Relaxed surfaces of PtS2 (R-3m)

Miller indices refer to the conventional cell with roughly a = 3.5 Å, c = 16.3 Å. A slab's termination, or an adsorbate's site, needn't be the most stable one. Unless it was free, the lattice is the bulk crystal's, which may come from another functional.

A (0001) slab (3 Pt and 6 S atoms), relaxed in r2SCAN+rVV10:
9
Lattice="3.5288 0 0 -1.7644 3.056 0 0 0 27.7524" pbc="T T F"
S 0 0 7.116
Pt 0 2.037 8.362
S 1.764 1.019 9.602
S 0 2.037 12.633
Pt 1.764 1.019 13.876
S 0 0 15.119
S 1.764 1.019 18.151
Pt 0 0 19.391
S 0 2.037 20.636
